Relaxed point defects in Ba3V2O8 (R-3m)

Each is one defect in a periodic cell, named by the atoms that it adds and removes. Nearby atoms may have rearranged, and its site needn't be the most stable one. Unless it was free, the lattice is the bulk crystal's, which may come from another functional.

One interstitial H atom (Ba12HO32V8, charge -3), loosely relaxed in r2SCAN:
53
Lattice="-5.7896 -3.3426 7.1154 0 6.6853 7.1154 -5.7896 3.3426 -7.1154" pbc="T T T"
O -5.839 5.036 -5.012
O -7.214 2.415 -4.909
O -4.305 2.476 -4.818
Ba -5.811 3.306 -2.766
V -2.882 1.634 -1.651
V -8.732 1.609 -1.65
V -5.798 6.647 -1.637
O -5.79 3.416 -0.174
Ba -3.026 4.805 -0.039
O -2.853 1.743 0.069
O -8.871 1.778 0.054
O -5.813 6.621 0.079
V -5.833 3.248 1.537
O -5.877 1.583 2
O -3.116 6.678 2.033
O -4.211 -0.87 2.1
O -10.184 4.117 2.101
O -1.424 4.173 2.136
O -8.526 6.694 2.087
O -4.39 3.971 2.163
O -7.234 4.054 2.15
Ba -8.738 1.602 2.631
Ba -2.941 1.612 2.719
Ba -5.836 6.59 2.729
Ba -5.822 -0.038 4.277
Ba -2.896 4.98 4.332
Ba -8.613 4.849 4.489
H -7.018 2.336 4.593
O -8.643 -0.095 4.829
O -2.793 -0.136 4.827
O -5.687 4.837 4.832
O -4.554 2.226 4.902
O -10.164 2.462 4.886
O -1.446 2.52 4.881
O -7.312 7.394 5.021
O -4.338 7.524 4.956
V -5.741 3.314 5.725
O -7.257 3.464 6.642
O -5.876 0.07 6.919
O -2.56 5.277 6.924
Ba -2.912 1.586 7.03
O -9.21 5.349 6.956
Ba -5.698 6.485 7.045
Ba -0.036 6.62 7.057
O -4.748 3.563 7.192
V -5.825 -0.015 8.635
V -8.823 4.981 8.591
V -2.797 4.982 8.61
O -7.304 5.689 9.083
Ba -5.766 3.313 9.611
O -7.303 4.127 11.948
O -4.371 4.22 11.936
O -5.786 1.574 11.97
